Relaxed surfaces of PZnNi (F-43m)

Miller indices refer to the conventional cell with roughly a = 5.4 Å. A slab's termination, or an adsorbate's site, needn't be the most stable one. Unless it was free, the lattice is the bulk crystal's, which may come from another functional.

A (210) slab (20 Ni, 20 P and 20 Zn atoms), relaxed in r2SCAN with the first 22 atoms held:
60
Lattice="5.4419 0 0 0 12.1685 0 0 0 26.1485" pbc="T T F"
P 0 1.217 11.249
Zn 2.721 1.217 11.249
Zn 0 7.301 11.249
P 2.721 7.301 11.249
Ni 1.36 5.476 11.857
Ni 4.081 11.56 11.857
Zn 0 3.651 12.466
P 2.721 3.651 12.466
P 0 9.735 12.466
Zn 2.721 9.735 12.466
Ni 1.36 1.825 13.074
Ni 4.081 7.91 13.074
Zn 0 0 13.683
P 2.721 0 13.683
P 0 6.084 13.683
Zn 2.721 6.084 13.683
Ni 4.081 4.259 14.291
Ni 1.36 10.343 14.291
P 0 2.434 14.9
Zn 2.721 2.434 14.9
Zn 0 8.518 14.9
P 2.721 8.518 14.9
Zn 1.867 10.784 7.259
P 2.586 5.955 7.697
Zn 2.099 8.337 7.75
P 5.291 11.826 7.839
Zn 0.154 6.194 8.16
Ni 3.338 0.352 8.26
Ni 1.478 4.152 8.531
Ni 3.874 10.078 8.451
Zn 5.175 2.208 8.605
P 2.606 2.315 8.938
P 0.011 8.59 8.907
Ni 3.721 7.343 9.211
Ni 1.262 0.538 9.436
Zn 3.087 5.166 10.045
P 2.746 11.077 10.079
P 0.113 4.637 10.155
Zn 0.079 10.767 10.16
Ni 1.763 9.032 10.287
Ni 4.054 3.059 10.607
Ni 1.333 6.676 15.542
Ni 4.484 0.703 15.861
P 2.834 5.098 15.994
Zn 2.8 11.137 15.989
Zn 0.366 4.569 16.103
P 0.025 10.827 16.07
Ni 3.983 9.197 16.712
Ni 1 2.392 16.938
P 2.732 1.145 17.242
P 5.327 7.42 17.211
Zn 2.455 7.527 17.544
Ni 4.199 5.583 17.618
Ni 1.153 11.826 17.697
Ni 0.617 9.383 17.889
Zn 2.875 3.541 17.989
P 2.57 10.078 18.309
Zn 4.819 1.398 18.398
P 5.307 3.78 18.451
Zn 4.588 11.12 18.89

A (210) slab (10 Ni, 10 P and 10 Zn atoms), relaxed in r2SCAN with the first 12 atoms held:
30
Lattice="5.4419 0 0 -2.721 6.0843 0 0 0 25.5401" pbc="T T F"
P 0 1.217 10.641
Zn 2.721 1.217 10.641
Ni 1.36 5.476 11.249
Zn 0 3.651 11.857
P 2.721 3.651 11.857
Ni 1.36 1.825 12.466
Zn 0 0 13.074
P 2.721 0 13.074
Ni -1.36 4.259 13.683
P 0 2.434 14.291
Zn 2.721 2.434 14.291
Ni 4.081 0.608 14.9
P 2.653 5.681 7.118
Zn 3.114 0.15 7.317
Zn -0.438 2.03 7.709
Ni 1.238 4.017 8.008
P 2.694 2.41 8.296
Ni 1.28 0.71 8.703
P -0.048 4.918 9.526
Zn 2.862 4.872 9.529
Ni -1.148 2.976 9.859
P 2.677 4.773 15.456
Zn -0.021 4.89 15.497
Ni 1.169 2.938 16.151
P 2.629 1.327 16.61
Ni -1.571 5.808 17.112
Ni 3.232 3.412 17.251
Zn -0.491 1.535 17.365
P -0.199 3.987 17.772
Zn 1.755 5.245 18.163

A (311) slab (18 Ni, 18 P and 18 Zn atoms), relaxed in r2SCAN with the first 24 atoms held:
54
Lattice="6.665 0 0 2.2217 7.3684 0 0 0 28.7472" pbc="T T F"
P 1.111 1.675 11.502
P 2.222 5.359 11.502
Ni 5.554 2.344 11.912
Ni 6.665 6.029 11.912
Zn 3.332 3.014 12.323
Zn 4.443 6.699 12.323
P 4.443 0.67 13.143
P 5.554 4.354 13.143
Ni 2.222 1.34 13.553
Ni 3.332 5.024 13.553
Zn 6.665 2.01 13.963
Zn 7.776 5.694 13.963
P 2.222 3.349 14.784
P 3.332 7.033 14.784
Ni 5.554 0.335 15.194
Ni 6.665 4.019 15.194
Zn 3.332 1.005 15.604
Zn 4.443 4.689 15.604
P 5.554 2.344 16.425
P 6.665 6.029 16.425
Ni 3.332 3.014 16.835
Ni 4.443 6.699 16.835
Zn 0 0 17.245
Zn 1.111 3.684 17.245
Zn 3.749 2.541 7.51
Zn 2.879 4.833 7.823
Zn 6.789 5.795 7.792
P 8.622 7.233 8.224
Ni 6.04 2.005 8.275
P 7.464 3.583 8.298
Ni 5.155 4.305 8.81
Ni 4.259 0.536 8.926
Zn 1.862 1.16 9.115
Ni 3.306 6.21 9.749
P 4.468 2.53 9.993
P 5.486 6.239 9.962
Ni 2.372 3.447 10.078
Zn 5.917 0.234 10.716
Zn 6.766 4.001 10.686
P 3.243 5.067 17.851
P 2.199 1.38 18.07
Ni 6.615 2.003 18.514
Ni 7.72 5.696 18.552
Zn 4.393 2.854 19.009
Zn 5.321 6.049 19.019
P 5.361 0.328 19.547
P 6.714 3.996 19.715
Ni 1.785 2.757 19.956
Ni 3.286 0.873 20.131
Zn 2.667 5.134 20.339
Zn 0.753 0.605 20.59
Ni 4.919 4.407 20.875
P 3.484 2.824 21.305
P 4.625 6.518 21.346

A (111) slab (10 Ni, 10 P and 10 Zn atoms), relaxed in r2SCAN with the first 14 atoms held:
30
Lattice="3.848 0 0 0 6.665 0 0 0 29.6895" pbc="T T F"
P 0 2.222 11.703
P 1.924 5.554 11.703
Zn 0 0 13.274
Zn 1.924 3.332 13.274
Ni 0 2.222 14.059
Ni 1.924 5.554 14.059
P 1.924 1.111 14.845
P 0 4.443 14.845
Zn 0 2.222 16.416
Zn 1.924 5.554 16.416
Ni 1.924 1.111 17.201
Ni 0 4.443 17.201
P 0 0 17.987
P 1.924 3.332 17.987
Zn 0.067 1.977 7.599
Ni 0.018 4.312 8.092
P 1.952 3.306 8.432
P 0.037 6.497 8.452
Ni 1.923 5.479 9.19
Zn 2.203 1.212 9.687
Zn 3.818 4.5 10.535
Ni 0.326 0.199 10.773
Ni 1.892 3.239 10.847
Zn 1.922 1.363 19.507
Zn 0.002 4.254 19.718
Ni 3.846 6.642 20.27
P 1.924 5.496 21.037
Ni 1.927 3.251 21.144
P 0.003 2.154 21.253
Zn 1.928 0.882 22.121

A (100) slab (12 Ni, 12 P and 12 Zn atoms), relaxed in r2SCAN with the first 12 atoms held:
36
Lattice="5.4419 0 0 0 5.4419 0 0 0 28.9453" pbc="T T F"
Ni 4.081 1.36 12.432
Ni 1.36 4.081 12.432
P 0 0 13.792
Zn 2.721 0 13.792
Zn 0 2.721 13.792
P 2.721 2.721 13.792
Ni 1.36 1.36 15.153
Ni 4.081 4.081 15.153
Zn 0 0 16.513
P 2.721 0 16.513
P 0 2.721 16.513
Zn 2.721 2.721 16.513
Zn 0.946 1.775 6.952
Zn 4.676 3.486 7.625
Ni 3.323 1.387 7.779
Ni 1.333 4.839 7.779
P 5.099 0.419 8.556
P 2.302 3.063 8.557
Ni 3.283 4.879 9.281
Ni 1.333 1.387 9.831
Zn 3.054 2.984 10.94
Zn 5.178 5.109 10.941
P 2.586 0.136 11.248
P 0.115 2.606 11.245
Ni 4.094 1.385 17.92
Ni 1.352 4.061 17.915
P 0.104 0.096 19.075
P 2.623 2.632 19.19
Zn 5.255 2.976 19.423
Zn 2.882 5.326 19.369
Ni 1.285 1.357 20.541
Ni 3.521 3.599 20.991
Zn 4.971 5.416 21.624
P 5.02 2.328 21.911
P 2.517 5.408 21.861
Zn 1.491 3.392 22.175
